Relaxed structures: Amm2 KNbO3(010) on Pnma CaSnO3(001)

2 cells of KNbO3(010) on 1 of CaSnO3(001), with [001] along [100]; the film is strained by −0.3% and −0.6% in the plane and +0.6% along its normal. The learned potential PET-MAD placed the film on the substrate, for up to three pairs of terminations. DFT then relaxed up to 6 Å on each side of the interface, with the rest of the substrate held and the rest of the film rigid, and the same atoms of each slab alone.

The interface (14 Ca, 14 K, 14 Nb, 84 O and 14 Sn atoms), relaxed in r2SCAN+rVV10:
140
Lattice="5.6828 0 0 0 7.8854 0 0 0 51.84" pbc="T T F"
O 1.856 0.077 6.611
O 1.857 3.865 6.612
O 5.346 5.914 6.825
Ca 2.968 5.916 7.091
Ca 2.935 1.973 7.361
O 5.314 1.972 7.622
Sn 0.146 4.022 7.555
Sn 0.145 7.806 7.553
O 3.999 4.301 8.539
O 4.001 7.527 8.539
O 1.01 7.541 9.349
O 1.009 4.285 9.35
O 2.567 1.97 9.632
Sn 2.828 3.944 10.225
Ca 5.336 5.914 10.238
Sn 2.829 7.883 10.224
Ca 0.265 1.972 10.32
O 3.052 5.915 10.799
O 4.504 0.44 11.351
O 4.503 3.503 11.352
O 1.7 0.425 11.919
O 1.7 3.517 11.919
O 0.218 5.914 12.436
Ca 3.147 1.971 12.928
Sn 0 0 13.005
Sn 0 3.943 13.005
Ca 2.535 5.914 13.083
O 5.465 1.971 13.575
O 3.982 4.368 14.092
O 3.982 7.46 14.092
O 1.141 4.368 14.674
O 1.141 7.46 14.674
O 2.624 1.971 15.191
Ca 5.377 5.914 15.683
Sn 2.841 0 15.76
Ca 0.306 1.971 15.838
Sn 2.841 3.943 15.76
O 3.059 5.914 16.33
O 4.542 0.425 16.847
O 4.542 3.517 16.847
O 1.7 0.425 17.429
O 1.7 3.517 17.429
O 0.218 5.914 17.946
Ca 3.147 1.971 18.438
Sn 0 0 18.515
Sn 0 3.943 18.515
Ca 2.535 5.914 18.593
O 5.465 1.971 19.085
O 3.982 4.368 19.602
O 3.982 7.46 19.602
O 1.141 4.378 20.178
O 1.141 7.451 20.178
O 2.628 1.972 20.694
Ca 5.378 5.914 21.21
Sn 2.841 3.946 21.258
Sn 2.841 7.883 21.258
Ca 0.302 1.972 21.359
O 3.05 5.914 21.859
O 4.569 0.346 22.311
O 4.57 3.599 22.311
O 1.732 0.422 22.925
O 1.733 3.523 22.925
O 0.245 5.915 23.554
Sn 0.008 0.016 23.989
Sn 0.009 3.929 23.989
Ca 3.093 1.97 24.069
Ca 2.643 5.913 24.137
O 5.46 1.973 24.381
O 4.037 4.197 25.216
O 4.036 7.636 25.215
O 1.361 4.153 25.551
O 1.359 7.679 25.552
O 2.902 1.975 26.572
Nb 2.772 3.959 26.815
Nb 2.771 7.856 26.817
K 0.021 1.969 26.894
K 5.601 5.911 26.866
O 2.889 5.917 26.996
O 4.354 0.062 28.215
O 4.354 3.884 28.214
O 1.528 0.085 28.283
O 1.529 3.864 28.281
O 0.088 5.918 29.614
O 0.08 1.974 29.718
K 2.847 1.976 29.684
Nb 5.614 3.916 29.654
K 2.833 5.919 29.682
Nb 5.614 7.874 29.653
O 1.492 3.954 31.118
O 4.345 3.955 31.058
O 1.492 7.875 31.119
O 4.345 7.867 31.058
Nb 2.756 0.073 32.512
K 0.008 1.992 32.512
O 2.972 1.958 32.513
Nb 2.756 4.016 32.512
K 0.008 5.935 32.512
O 2.972 5.901 32.513
O 1.532 3.92 33.931
O 1.532 7.863 33.931
O 4.37 3.926 33.956
O 4.37 7.868 33.956
Nb 5.598 0.073 35.371
O 0.131 1.958 35.372
K 2.849 1.992 35.37
Nb 5.598 4.016 35.371
O 0.131 5.901 35.372
K 2.849 5.935 35.37
O 1.529 3.926 36.814
O 4.373 3.92 36.79
O 1.529 7.868 36.814
O 4.373 7.863 36.79
Nb 2.756 0.073 38.229
K 0.008 1.992 38.229
O 2.972 1.958 38.23
Nb 2.756 4.016 38.229
K 0.008 5.935 38.229
O 2.972 5.901 38.23
O 1.532 3.92 39.648
O 1.532 7.863 39.648
O 4.37 3.926 39.673
O 4.37 7.868 39.673
K 2.877 1.979 41.049
K 2.877 5.921 41.049
Nb 5.604 0.039 41.092
O 0.132 1.955 41.066
Nb 5.604 3.981 41.092
O 0.132 5.898 41.066
O 1.581 3.928 42.421
O 1.581 7.871 42.421
O 4.513 3.931 42.603
O 4.513 7.874 42.603
Nb 2.713 3.932 43.856
Nb 2.713 7.874 43.856
O 3.129 1.961 43.961
O 3.129 5.904 43.961
K 0.056 1.963 44.231
K 0.056 5.906 44.231
O 1.579 3.933 45.209
O 1.579 7.876 45.209

The strained slab of Amm2 KNbO3(010) alone (14 K, 14 Nb and 42 O atoms), relaxed in r2SCAN+rVV10:
70
Lattice="5.6828 0 0 0 7.8854 0 0 0 33.6" pbc="T T F"
O 1.599 3.941 6.975
O 1.599 7.884 6.975
K 0.087 1.971 7.929
K 0.088 5.913 7.929
O 3.156 1.97 8.202
O 3.157 5.913 8.201
Nb 2.737 0 8.324
Nb 2.737 3.943 8.324
O 4.553 3.94 9.542
O 4.553 7.883 9.542
O 1.614 3.942 9.767
O 1.614 7.883 9.768
Nb 5.62 0.005 11.075
O 0.139 1.968 11.104
K 2.88 1.979 11.126
Nb 5.62 3.947 11.075
O 0.138 5.91 11.105
K 2.881 5.922 11.127
O 4.331 3.934 12.447
O 4.331 7.878 12.447
O 1.509 3.938 12.554
O 1.509 7.881 12.554
Nb 2.766 0.07 13.941
K 0.018 1.989 13.94
O 2.982 1.955 13.942
Nb 2.766 4.013 13.941
K 0.018 5.932 13.94
O 2.982 5.897 13.942
O 1.542 3.917 15.36
O 4.381 3.922 15.384
O 1.542 7.859 15.36
O 4.381 7.865 15.384
Nb 5.608 0.07 16.8
O 0.141 1.955 16.8
K 2.859 1.989 16.799
Nb 5.608 4.013 16.8
O 0.141 5.897 16.8
K 2.859 5.932 16.799
O 1.539 3.922 18.243
O 4.384 3.917 18.219
O 1.539 7.865 18.243
O 4.384 7.859 18.219
Nb 2.766 0.07 19.658
K 0.018 1.989 19.657
O 2.982 1.955 19.659
Nb 2.766 4.013 19.658
K 0.018 5.932 19.657
O 2.982 5.897 19.659
O 1.542 3.917 21.077
O 4.381 3.922 21.101
O 1.542 7.859 21.077
O 4.381 7.865 21.101
Nb 5.614 0.035 22.52
O 0.143 1.952 22.494
K 2.887 1.975 22.477
Nb 5.614 3.978 22.52
O 0.143 5.895 22.494
K 2.887 5.918 22.477
O 1.591 3.925 23.85
O 1.591 7.867 23.85
O 4.523 3.928 24.032
O 4.523 7.87 24.032
Nb 2.723 3.928 25.285
Nb 2.723 7.871 25.285
O 3.139 1.958 25.39
O 3.139 5.9 25.39
K 0.067 1.96 25.66
K 0.067 5.903 25.66
O 1.59 3.93 26.638
O 1.59 7.873 26.638
